Relaxed point defects in In4As3P (Pmm2)

Each is one defect in a periodic cell, named by the atoms that it adds and removes. Nearby atoms may have rearranged, and its site needn't be the most stable one. Unless it was free, the lattice is the bulk crystal's, which may come from another functional.

One As vacancy (As17In24P6, atomic moments summing to 0.5 μB), relaxed in r2SCAN+rVV10:
47
Lattice="0 8.5309 -6.0316 0 8.5309 6.0316 12.7926 0 0" pbc="T T T"
In 4.032 8.283 -5.716
In 0.253 8.777 -5.704
As 6.399 8.48 -4.493
As 10.666 8.59 -4.507
In 1.895 10.549 -3.354
In 2.358 6.5 -3.34
In 10.708 6.386 -3.052
In 6.441 6.281 -3.042
In 6.343 10.684 -3.044
In 10.62 10.779 -3.041
As 0.173 6.502 -1.702
As 4.088 10.565 -1.697
As 0.013 2.202 -1.461
As 8.524 2.204 -1.477
As 4.295 6.341 -1.533
As 8.576 6.35 -1.504
As 8.482 10.714 -1.51
As 12.758 10.726 -1.525
As 4.258 14.861 -1.472
As 8.533 14.865 -1.469
As 4.189 1.969 -1.309
As 0.078 15.105 -1.308
In 0.062 4.411 -0.043
In 4.245 8.51 -0.048
In 8.529 8.532 -0.03
In 0.02 8.554 -0.046
In 4.202 12.652 -0.044
In 4.238 4.22 0.058
In 8.569 4.302 0.147
In 0.027 12.843 0.057
In 8.494 12.759 0.145
P 2.112 4.314 1.49
P 6.383 4.268 1.512
P 10.754 4.373 1.523
As 2.132 8.532 1.524
As 6.382 8.533 1.509
As 10.677 8.528 1.513
P 6.307 12.692 1.519
P 2.151 12.755 1.5
P 10.676 12.794 1.517
In 2.111 6.36 3.048
In 6.402 6.355 3.008
In 10.661 10.704 3.009
In 10.737 6.417 3.11
In 6.321 10.645 3.101
In 2.155 10.7 3.052
In 8.526 8.537 5.979

One As vacancy (As17In24P6, charge +2, atomic moments summing to 0.4 μB), relaxed in r2SCAN+rVV10:
47
Lattice="0 8.5309 -6.0316 0 8.5309 6.0316 12.7926 0 0" pbc="T T T"
In 4.157 8.523 -5.982
As 6.354 8.529 -4.521
As 10.644 8.535 -4.499
In 6.444 6.333 -3.085
In 10.631 6.318 -3.077
In 6.438 10.724 -3.089
In 10.632 10.752 -3.076
In 2.163 6.013 -2.853
In 2.154 11.079 -2.832
As 4.247 2.148 -1.462
As 0.027 2.209 -1.518
As 8.521 2.178 -1.484
As 4.329 6.398 -1.522
As 8.535 6.372 -1.516
As 12.765 6.406 -1.546
As 4.331 10.666 -1.518
As 8.531 10.688 -1.522
As 12.754 10.663 -1.53
As 0.029 14.845 -1.509
As 4.254 14.913 -1.477
As 8.528 14.885 -1.481
In 0.002 8.527 0.003
In 4.264 8.53 0.007
In 8.529 8.53 -0.036
In 4.313 4.275 0.059
In 8.52 4.291 0.073
In 12.759 4.301 0.066
In 4.303 12.79 0.057
In 8.509 12.767 0.071
In 12.749 12.76 0.087
P 2.14 4.331 1.437
P 2.135 12.738 1.448
P 6.403 4.302 1.517
P 10.655 4.304 1.501
As 2.131 8.533 1.505
As 6.404 8.533 1.511
As 10.656 8.528 1.513
P 6.394 12.758 1.519
P 10.638 12.76 1.508
In 2.161 6.376 2.992
In 6.405 6.378 3.018
In 10.645 6.365 3.011
In 2.166 10.685 2.995
In 6.393 10.682 3.021
In 10.634 10.691 3.007
In 12.58 8.53 5.836
In 8.492 8.532 5.989

One As vacancy (As17In24P6, charge +3), relaxed in r2SCAN+rVV10:
47
Lattice="0 8.5309 -6.0316 0 8.5309 6.0316 12.7926 0 0" pbc="T T T"
As 2.118 8.461 -4.545
As 6.395 8.55 -4.489
As 10.679 8.461 -4.534
In 2.518 10.694 -3.332
In 10.27 10.701 -3.331
In 6.388 6.336 -3.086
In 2.197 6.337 -2.98
In 10.583 6.334 -2.971
In 6.392 10.719 -3.005
As -0.001 2.157 -1.525
As 4.27 2.168 -1.501
As 8.521 2.164 -1.498
As 4.311 6.348 -1.494
As 8.464 6.347 -1.493
As 12.789 6.328 -1.545
As 4.312 14.914 -1.493
As 8.484 14.92 -1.493
As 4.257 10.696 -1.444
As 8.528 10.699 -1.447
In 4.303 8.488 -0.034
In 8.487 8.491 -0.038
In 0 4.218 0.054
In 4.296 4.257 0.069
In 8.485 4.255 0.068
In 4.286 12.84 0.067
In 8.501 12.844 0.065
In 0 8.113 0.298
In 12.788 13.201 0.364
P 2.122 4.314 1.491
P 6.391 4.254 1.536
P 10.665 4.313 1.485
As 2.197 8.55 1.54
As 6.396 8.553 1.521
As 10.592 8.555 1.534
P 2.173 12.787 1.53
P 6.394 12.777 1.5
P 10.611 12.791 1.533
In 2.207 6.352 3.036
In 6.398 6.36 2.957
In 10.585 6.354 3.028
In 2.141 10.719 3.032
In 6.397 10.721 3.004
In 10.649 10.72 3.033
As 12.79 6.37 4.462
In 4.304 8.543 6.003
In 8.496 8.542 6.013
In 12.79 8.545 5.971

One P vacancy (As18In24P5, atomic moments summing to 0.5 μB), relaxed in r2SCAN+rVV10:
47
Lattice="0 8.5309 -6.0316 0 8.5309 6.0316 12.7926 0 0" pbc="T T T"
In 8.479 8.513 -5.964
As 6.285 8.442 -4.501
As 2.148 8.533 -4.482
As 10.672 8.546 -4.507
In 2.4 10.948 -3.349
In 2.161 6.329 -2.976
In 10.648 6.353 -3.029
In 6.448 10.641 -3.005
In 10.722 10.75 -3.03
In 6.333 6.293 -2.929
As 0.199 10.843 -1.695
As 4.263 2.108 -1.482
As 8.528 2.14 -1.466
As 0.001 6.446 -1.478
As 8.526 6.402 -1.467
As 4.296 10.66 -1.502
As 8.59 10.673 -1.483
As 8.472 14.925 -1.481
As 0.06 2.355 -1.32
As 4.201 6.182 -1.309
In 0.086 8.698 -0.126
In 0.038 0.058 -0.017
In 4.232 8.475 -0.015
In 8.519 4.271 0.062
In 8.575 8.556 0.068
In 0.012 12.819 0.056
In 4.251 12.781 0.054
In 8.529 12.798 0.081
In 0.08 4.518 0.329
In 4.154 4.011 0.358
As 2.112 8.543 1.533
As 6.385 8.522 1.527
As 10.769 8.627 1.531
P 2.132 12.801 1.52
P 6.38 12.805 1.518
P 10.677 12.794 1.521
P 6.43 4.209 1.566
P 10.619 4.333 1.556
In 1.866 6.105 2.666
In 6.338 6.318 3.012
In 10.615 6.426 3.028
In 2.11 10.734 3.047
In 6.406 10.716 3.004
In 10.718 10.771 3.104
As 4.073 6.232 4.347
As 12.766 6.408 4.531
In 4.17 8.38 5.903

One P vacancy (As18In24P5, charge +2, atomic moments summing to 0.4 μB), relaxed in r2SCAN+rVV10:
47
Lattice="0 8.5309 -6.0316 0 8.5309 6.0316 12.7926 0 0" pbc="T T T"
As 2.13 8.468 -4.585
As 6.388 8.493 -4.498
As 10.62 8.504 -4.522
In 6.456 10.695 -3.076
In 10.64 10.682 -3.07
In 2.168 6.318 -3.036
In 6.389 6.31 -3.01
In 10.626 6.332 -3.043
In 2.186 10.408 -2.875
As 4.258 2.179 -1.481
As 8.524 2.153 -1.493
As 4.247 6.343 -1.46
As 0.016 6.425 -1.534
As 8.519 6.37 -1.492
As 4.344 10.719 -1.51
As 8.544 10.696 -1.509
As 12.778 10.736 -1.549
As 4.344 14.864 -1.505
As 8.538 14.886 -1.506
As 12.758 14.858 -1.531
In 12.418 4.265 -0.188
In 8.475 4.259 0.046
In 4.319 8.53 -0.037
In 8.509 8.543 -0.032
In 12.753 8.571 -0.026
In 12.735 17.019 -0.009
In 4.232 4.25 0.145
In 0 12.789 0.094
In 4.261 12.789 0.103
In 8.527 12.789 0.07
As 2.142 8.6 1.436
P 6.387 4.259 1.52
P 10.594 4.266 1.529
As 6.403 8.558 1.531
As 10.641 8.556 1.5
P 2.129 12.795 1.497
P 6.396 12.796 1.505
P 10.659 12.79 1.505
In 6.45 6.353 2.955
In 10.631 6.38 2.96
In 2.161 10.74 2.994
In 6.403 10.742 3.011
In 10.635 10.718 2.992
In 2.171 6.685 3.185
As 0.015 10.629 4.504
In 4.301 8.527 5.991
In 8.493 8.51 6.001

As in place of one P atom (As19In24P5, charge +2), loosely relaxed in r2SCAN+rVV10:
48
Lattice="0 8.5309 -6.0316 0 8.5309 6.0316 12.7926 0 0" pbc="T T T"
As 2.138 8.308 -4.613
As 6.375 8.497 -4.494
As 10.612 8.584 -4.447
In 10.629 6.348 -3.056
In 10.684 10.828 -3.095
In 2.135 6.201 -3.035
In 6.36 6.314 -3.014
In 2.579 10.196 -2.969
In 6.55 10.659 -3.028
As 0.293 11.196 -2.009
As 8.51 2.163 -1.506
As 12.757 2.219 -1.494
As 12.786 6.349 -1.533
As 8.499 6.382 -1.526
As 8.641 10.736 -1.472
As 4.28 14.845 -1.546
As 8.557 14.931 -1.485
As 4.207 6.304 -1.434
As 4.511 10.613 -1.373
In 8.544 8.542 -0.057
In 4.309 16.975 -0.054
In 8.515 0.014 0.004
In 4.407 4.148 0.039
In 8.425 4.282 0.015
In 0.062 8.409 0.029
In 0.019 12.933 0.015
In 12.698 0.126 0.053
In 12.604 4.274 0.109
In 4.374 8.437 0.074
In 4.261 12.796 0.078
In 8.531 12.834 0.094
P 10.49 4.365 1.481
As 2.181 8.519 1.518
As 10.686 8.637 1.454
P 2.122 12.716 1.469
P 6.385 12.797 1.507
P 10.693 12.813 1.467
P 6.387 4.234 1.577
As 6.485 8.501 1.571
As 1.651 3.996 2.024
In 6.444 6.33 3.029
In 10.647 6.431 2.957
In 2.076 10.694 3.006
In 6.396 10.72 2.99
In 10.644 10.772 2.997
In 2.053 6.391 3.114
As 4.221 10.617 4.515
As 12.707 6.547 4.572

As in place of one In atom (As19In23P6, charge -2), loosely relaxed in r2SCAN+rVV10:
48
Lattice="0 8.5309 -6.0316 0 8.5309 6.0316 12.7926 0 0" pbc="T T T"
As 10.681 8.524 -4.56
As 2.103 8.513 -4.541
As 6.394 8.536 -4.49
In 2.099 6.306 -3.085
In 10.679 6.324 -3.098
In 6.402 6.33 -3.025
In 2.154 10.663 -3.03
In 6.389 10.73 -3.031
In 10.655 10.673 -3.04
As 4.241 6.345 -1.532
As 8.552 6.349 -1.516
As 12.78 6.364 -1.543
As 0.003 10.728 -1.51
As 4.278 10.665 -1.473
As 8.521 10.677 -1.496
As 4.238 14.908 -1.489
As 8.537 14.908 -1.464
As 0.018 2.664 -1.208
In 0.004 0.231 -0.139
In 0.013 8.512 -0.064
In 4.268 0.017 -0.005
In 8.508 0.038 -0.015
In 4.251 4.219 0.042
In 4.283 8.487 -0.003
In 8.551 8.512 -0.006
In 8.512 4.215 0.05
In 0.009 12.849 0.07
In 4.26 12.794 0.073
In 8.546 12.782 0.083
As 12.766 4.859 0.623
P 6.381 4.264 1.485
As 2.135 8.521 1.494
As 6.416 8.484 1.531
As 10.692 8.534 1.514
P 2.143 12.736 1.506
P 10.669 12.743 1.507
P 6.4 12.782 1.503
P 2.239 4.226 1.59
P 10.524 4.253 1.602
In 2.089 6.334 2.964
In 6.397 6.309 3.039
In 10.679 6.346 2.988
In 6.393 10.69 2.988
In 1.924 10.661 3.064
In 10.889 10.684 3.08
As 4.227 10.666 4.472
As 8.573 10.685 4.458
As 12.789 6.452 4.559

As in place of one In atom (As19In23P6, charge -1, atomic moments summing to 0.5 μB), loosely relaxed in r2SCAN+rVV10:
48
Lattice="0 8.5309 -6.0316 0 8.5309 6.0316 12.7926 0 0" pbc="T T T"
As 2.116 8.519 -4.559
As 10.653 8.537 -4.584
As 6.387 8.53 -4.524
In 2.106 6.323 -3.102
In 10.641 6.345 -3.129
In 6.394 10.715 -3.051
In 10.652 10.682 -3.059
In 6.383 6.346 -3.031
In 2.17 10.658 -3.033
As 12.757 6.363 -1.601
As 4.227 6.351 -1.527
As 8.538 6.362 -1.527
As 0.004 10.708 -1.535
As 4.286 10.662 -1.484
As 8.524 10.681 -1.513
As 4.252 14.9 -1.513
As 8.52 14.896 -1.496
As 0.006 2.486 -1.345
In 12.785 8.505 -0.087
In 4.264 4.229 0.045
In 8.507 4.235 0.037
In 4.26 8.496 -0.003
In 8.541 8.521 -0.018
In 12.788 12.829 0.038
In 4.256 12.792 0.053
In 8.523 12.781 0.062
As 12.779 4.689 0.423
P 10.569 4.246 1.535
P 6.389 4.26 1.482
As 2.102 8.515 1.498
As 6.405 8.5 1.51
As 10.684 8.535 1.51
P 2.128 12.761 1.473
P 6.387 12.805 1.489
P 10.655 12.766 1.475
P 2.217 4.204 1.551
In 2.121 6.313 2.963
In 6.394 6.32 3
In 10.646 6.337 2.979
In 2.023 10.698 3.014
In 6.381 10.708 2.953
In 10.768 10.717 3.03
As 12.786 6.424 4.512
As 4.243 10.679 4.471
As 8.531 10.695 4.457
In 12.79 8.678 5.922
In 4.264 8.541 5.993
In 8.499 8.56 5.98

As in place of one In atom (As19In23P6), relaxed in r2SCAN+rVV10:
48
Lattice="0 8.5309 -6.0316 0 8.5309 6.0316 12.7926 0 0" pbc="T T T"
As 2.128 8.534 -4.513
As 6.39 8.545 -4.52
As 10.651 8.538 -4.519
In 10.662 10.734 -3.055
In 2.14 6.341 -3.041
In 10.635 6.347 -3.044
In 6.393 6.365 -3.04
In 2.141 10.723 -3.043
In 6.393 10.723 -3.034
As 4.265 2.173 -1.507
As 8.518 2.178 -1.515
As 12.789 2.247 -1.486
As 12.783 6.34 -1.52
As 4.262 6.379 -1.503
As 8.519 6.381 -1.496
As 0.001 10.703 -1.516
As 4.264 10.702 -1.499
As 8.534 10.706 -1.514
As 4.252 14.91 -1.515
As 8.532 14.905 -1.505
In 12.787 0.036 -0.015
In 4.266 8.541 -0.012
In 12.791 8.527 -0.027
In 8.535 8.55 -0.016
As 0.002 4.301 0.104
In 4.287 4.275 0.07
In 8.497 4.27 0.07
In 4.265 12.812 0.062
In 8.517 12.801 0.066
In 12.789 12.816 0.058
P 2.175 4.262 1.5
P 6.392 4.276 1.517
P 10.622 4.277 1.487
As 2.124 8.547 1.516
As 6.401 8.537 1.515
As 10.669 8.556 1.523
P 2.129 12.807 1.492
P 6.39 12.814 1.506
P 10.655 12.811 1.491
In 2.125 6.345 2.975
In 6.397 6.354 3.001
In 10.653 6.35 2.976
In 2.134 10.741 2.995
In 6.389 10.724 2.981
In 10.653 10.752 2.998
As 12.786 6.396 4.515
In 4.259 8.537 6.008
In 8.517 8.543 6.001

As in place of one In atom (As19In23P6, charge -4), loosely relaxed in r2SCAN+rVV10:
48
Lattice="0 8.5309 -6.0316 0 8.5309 6.0316 12.7926 0 0" pbc="T T T"
As 10.76 8.527 -4.529
As 2.238 8.585 -4.497
As 6.429 8.583 -4.533
In 10.611 10.707 -3.07
In 2.184 10.843 -3.126
In 11.116 6.325 -2.985
In 1.613 6.363 -3.031
In 6.365 6.398 -3.029
In 6.446 10.769 -3.042
As 4.094 6.379 -1.685
As 8.637 6.39 -1.675
As 0.025 10.621 -1.572
As 4.291 10.72 -1.505
As 4.391 14.911 -1.503
As 0.067 2.553 -1.371
As 8.524 10.631 -1.412
As 0.192 15.02 -1.351
As 12.699 5.663 -0.892
In 8.376 4.234 -0.176
In 0.016 8.278 -0.192
In 4.215 8.471 -0.096
In 0.132 0.268 -0.037
In 4.206 4.345 0.007
In 8.529 8.419 0.013
In 0.066 12.746 0.024
In 8.589 17.024 0.004
In 4.298 12.814 0.096
In 8.606 12.835 0.053
P 2.119 4.337 1.395
P 6.326 4.265 1.408
As 12.231 4.466 1.37
As 6.356 8.444 1.475
As 2.099 8.512 1.478
As 10.729 8.552 1.465
P 2.177 12.798 1.499
P 6.458 12.827 1.492
P 10.73 12.799 1.495
P 9.814 4.288 1.835
In 11.047 6.371 2.906
In 6.437 10.672 2.902
In 2.234 6.303 2.973
In 6.55 6.273 2.994
In 2.048 10.697 2.976
In 10.865 10.708 3
As 8.587 10.592 4.406
As 4.295 10.742 4.427
As 8.743 6.392 4.475
In 4.306 8.605 5.955

As in place of one In atom (As19In23P6, charge -3, atomic moments summing to 0.5 μB), loosely relaxed in r2SCAN+rVV10:
48
Lattice="0 8.5309 -6.0316 0 8.5309 6.0316 12.7926 0 0" pbc="T T T"
As 10.738 8.5 -4.552
As 2.188 8.597 -4.532
As 6.433 8.553 -4.508
In 2.023 6.378 -3.078
In 2.171 10.819 -3.096
In 6.425 6.348 -3.038
In 10.825 6.336 -3.021
In 10.606 10.61 -3.004
In 6.431 10.742 -3.027
As 4.241 6.344 -1.584
As 8.589 6.331 -1.54
As 0.022 10.712 -1.548
As 4.278 10.686 -1.497
As 4.356 14.903 -1.493
As 0.043 6.099 -1.366
As 8.5 10.608 -1.402
As 0.152 14.993 -1.391
As 0.071 2.539 -1.347
In 0.015 8.44 -0.171
In 0.084 0.231 -0.097
In 4.241 8.478 -0.05
In 8.384 4.157 -0.04
In 8.596 12.834 0.02
In 8.565 17 -0.021
In 4.165 4.271 0.071
In 8.509 8.439 0.054
In 0.049 12.807 0.072
In 4.299 12.795 0.082
As 12.172 4.632 1.004
P 2.049 4.304 1.428
P 6.301 4.254 1.464
As 6.356 8.447 1.538
As 2.109 8.495 1.482
As 10.719 8.588 1.465
P 2.187 12.773 1.51
P 6.458 12.795 1.486
P 10.7 12.79 1.501
P 9.902 4.195 1.919
In 11.082 6.348 2.797
In 2.213 6.286 2.977
In 6.534 6.268 3.043
In 2.034 10.664 3.004
In 6.435 10.681 2.95
In 10.872 10.717 3.03
As 8.764 6.386 4.447
As 8.596 10.603 4.433
As 4.276 10.716 4.458
In 4.311 8.574 5.983

As in place of one In atom (As37In47P12, charge +1, atomic moments summing to 0.6 μB), relaxed in r2SCAN+rVV10:
96
Lattice="0 8.5309 -12.0631 0 -8.5309 -12.0631 -12.7926 8.5309 0" pbc="T T T"
As 0.001 0.002 -24.118
P -6.395 4.266 -22.601
In -6.388 2.189 -21.113
In -2.109 2.209 -21.117
In -10.682 6.324 -21.117
In -6.402 6.343 -21.113
As 0.001 -2.167 -19.57
As -4.245 2.158 -19.593
As 0.001 2.169 -19.57
As -8.545 6.375 -19.593
In -4.257 -0.001 -18.101
In 0.001 0.001 -18.088
In -8.534 8.533 -18.101
In 0.001 -4.277 -17.999
In -8.542 4.266 -18.008
In -4.248 4.267 -18.007
In 0.001 4.279 -17.998
As -6.393 0 -16.572
As -2.13 0 -16.558
P -10.671 4.254 -16.554
P -6.395 4.267 -16.592
P -2.12 4.278 -16.553
As -10.66 8.532 -16.558
As -6.397 8.531 -16.572
In -2.134 -2.184 -15.079
In -10.636 2.158 -15.086
In -6.389 2.189 -15.102
In -2.134 2.186 -15.081
In -10.657 6.347 -15.081
In -6.401 6.343 -15.101
In -2.153 6.374 -15.085
In -10.657 10.717 -15.079
As -4.27 -2.162 -13.556
As -8.516 2.176 -13.557
As -4.269 2.165 -13.557
As 0.001 2.181 -13.553
As -12.791 6.352 -13.553
As -8.521 6.367 -13.556
As -4.274 6.356 -13.556
As -8.52 10.694 -13.557
As -12.79 2.105 -13.516
As 0.001 6.427 -13.516
In -8.52 0 -12.106
In -4.286 0.002 -12.071
In 0.001 0.001 -12.064
In -8.505 8.53 -12.071
In -4.27 8.532 -12.106
In -4.27 -4.255 -11.975
In -8.52 4.274 -11.974
In -4.27 4.258 -11.974
In -8.52 12.787 -11.974
In -12.791 4.267 -11.946
In 0.001 4.266 -11.946
As -10.699 0.001 -10.572
As -2.092 8.532 -10.571
P -2.137 -4.256 -10.543
As -6.421 0.001 -10.523
As -2.144 0.002 -10.546
P -10.653 4.275 -10.543
P -6.395 4.266 -10.538
P -2.137 4.258 -10.543
As -10.647 8.531 -10.546
As -6.369 8.531 -10.523
P -10.653 12.789 -10.543
In -2.136 -2.173 -9.058
In -10.682 2.209 -9.054
In -2.135 2.174 -9.056
In -2.109 6.324 -9.054
In -10.655 6.358 -9.056
In -10.655 10.705 -9.057
In -6.401 2.189 -9.049
In -6.39 6.343 -9.05
As -4.265 -2.167 -7.526
As 0.001 -2.167 -7.532
As -8.545 2.16 -7.531
As -4.265 2.166 -7.524
As -8.525 6.366 -7.525
As -4.246 6.372 -7.531
As -12.791 10.699 -7.532
As -8.525 10.7 -7.526
In 0.001 0.001 -6.057
In -4.271 -0.001 -6.047
In -8.519 8.533 -6.048
In -8.542 4.268 -5.944
In -4.248 4.265 -5.944
As -2.129 0.001 -4.519
P -10.67 4.278 -4.49
P -6.395 4.266 -4.529
P -2.12 4.254 -4.49
As -10.661 8.531 -4.519
In -6.399 2.189 -3.039
In -2.153 2.158 -3.022
In -6.392 6.343 -3.038
In -10.638 6.374 -3.022
As -4.273 2.177 -1.493
As -8.518 6.355 -1.492

One In vacancy (As18In23P6, charge -1), relaxed in r2SCAN+rVV10:
47
Lattice="0 8.5309 -6.0316 0 8.5309 6.0316 12.7926 0 0" pbc="T T T"
In 8.61 8.521 -5.976
As 10.936 8.513 -4.765
As 1.901 8.553 -4.786
As 6.393 8.532 -4.523
In 2.058 6.415 -3.174
In 10.683 10.606 -3.165
In 2.058 10.651 -3.151
In 10.687 6.423 -3.139
In 6.381 6.34 -3.04
In 6.39 10.72 -3.037
As 4.204 6.392 -1.555
As 4.212 10.678 -1.553
As 4.26 2.177 -1.502
As 8.559 2.16 -1.469
As 8.553 6.375 -1.536
As 12.788 6.386 -1.527
As 8.564 10.684 -1.537
As 12.773 10.694 -1.528
As 4.249 14.892 -1.496
As 8.561 14.9 -1.483
As 0.029 1.91 -1.217
As 0.014 15.192 -1.212
In 4.211 0.005 -0.004
In 12.789 4.218 0.011
In 0.002 8.541 -0.006
In 4.224 8.531 -0.012
In 8.55 8.529 -0.014
In 12.79 12.863 -0.011
In 4.213 4.292 0.081
In 8.573 4.291 0.097
In 4.227 12.774 0.082
In 8.586 12.77 0.094
P 2.091 4.315 1.541
P 6.393 4.291 1.495
P 10.703 4.305 1.549
As 6.396 8.533 1.516
P 2.091 12.747 1.528
P 6.405 12.772 1.494
As 2.118 8.528 1.568
As 10.676 8.525 1.567
P 10.72 12.752 1.561
In 6.406 6.344 3.031
In 6.412 10.716 3.025
In 2.008 6.357 3.118
In 10.79 6.356 3.121
In 2.022 10.701 3.106
In 10.773 10.677 3.119

One In vacancy (As18In23P6, charge +1), loosely relaxed in r2SCAN+rVV10:
47
Lattice="0 8.5309 -6.0316 0 8.5309 6.0316 12.7926 0 0" pbc="T T T"
In 3.916 8.28 -5.6
As 6.321 8.475 -4.447
As 10.589 8.522 -4.436
In 2.386 6.642 -3.448
As 2.126 10.707 -3.156
In 6.386 10.715 -3.076
In 10.717 10.787 -3.076
In 6.428 6.278 -2.983
In 10.759 6.294 -2.983
As 0.259 6.412 -1.679
As 4.12 10.702 -1.62
As 0.157 10.756 -1.594
As 8.515 2.145 -1.481
As 0.032 2.222 -1.489
As 4.231 6.301 -1.527
As 8.59 6.348 -1.498
As 8.552 10.717 -1.532
As 0.026 14.871 -1.487
As 8.526 14.886 -1.495
As 4.313 14.941 -1.428
As 4.179 1.923 -1.266
In 0.071 8.51 -0.111
In 4.22 8.484 -0.084
In 8.539 8.542 -0.04
In 4.221 12.77 0.036
In 8.425 17.04 0
In 4.23 4.18 0.081
In 8.531 4.265 0.087
In 0.092 4.352 0.063
In 0.065 12.789 0.132
In 8.487 12.769 0.115
P 6.384 4.29 1.502
P 10.714 4.33 1.461
As 2.136 8.54 1.518
As 6.366 8.565 1.464
As 10.716 8.557 1.457
P 6.332 12.706 1.548
P 10.674 12.776 1.495
P 2.17 12.79 1.56
P 2.153 4.242 1.681
In 6.397 6.389 2.977
In 10.663 6.384 2.985
In 2.205 10.695 3.049
In 10.646 10.706 2.995
In 2.211 6.415 3.078
In 6.305 10.637 3.108
In 12.44 8.545 5.829

One In vacancy (As18In23P6, atomic moments summing to 0.5 μB), loosely relaxed in r2SCAN+rVV10:
47
Lattice="0 8.5309 -6.0316 0 8.5309 6.0316 12.7926 0 0" pbc="T T T"
As 12.724 8.529 -5.928
In 8.992 8.553 -5.35
As 2.068 8.53 -4.634
As 6.409 8.539 -4.486
In 10.423 6.488 -3.288
In 10.394 10.547 -3.314
In 1.976 6.333 -3.072
In 1.976 10.72 -3.063
In 6.288 6.351 -3.028
In 6.29 10.721 -3.021
As 12.576 6.399 -1.625
As 12.557 10.657 -1.644
As 4.282 2.222 -1.453
As 4.13 6.377 -1.525
As 8.436 6.388 -1.516
As 4.133 10.682 -1.523
As 8.433 10.691 -1.505
As 4.277 14.855 -1.451
As 0.03 2.024 -1.386
As 0.031 15.029 -1.38
As 8.57 2.01 -1.247
As 8.586 15.077 -1.237
In 12.712 8.535 -0.056
In 4.229 8.526 -0.008
In 8.468 8.537 0.001
In 8.523 4.294 0.071
In 12.696 4.302 0.07
In 4.232 12.733 0.14
In 12.683 12.736 0.064
In 8.52 12.781 0.078
In 4.237 4.334 0.151
P 2.048 4.322 1.524
As 2.07 8.533 1.501
As 10.616 8.526 1.538
P 2.042 12.733 1.516
P 6.398 4.332 1.574
P 10.616 4.339 1.573
As 6.357 8.529 1.574
P 6.388 12.743 1.565
P 10.614 12.712 1.585
In 2.144 6.391 3.04
In 2.154 10.671 3.038
In 6.484 6.389 3.135
In 10.608 6.407 3.12
In 10.602 10.638 3.123
In 6.476 10.682 3.114
In 4.324 8.538 5.967
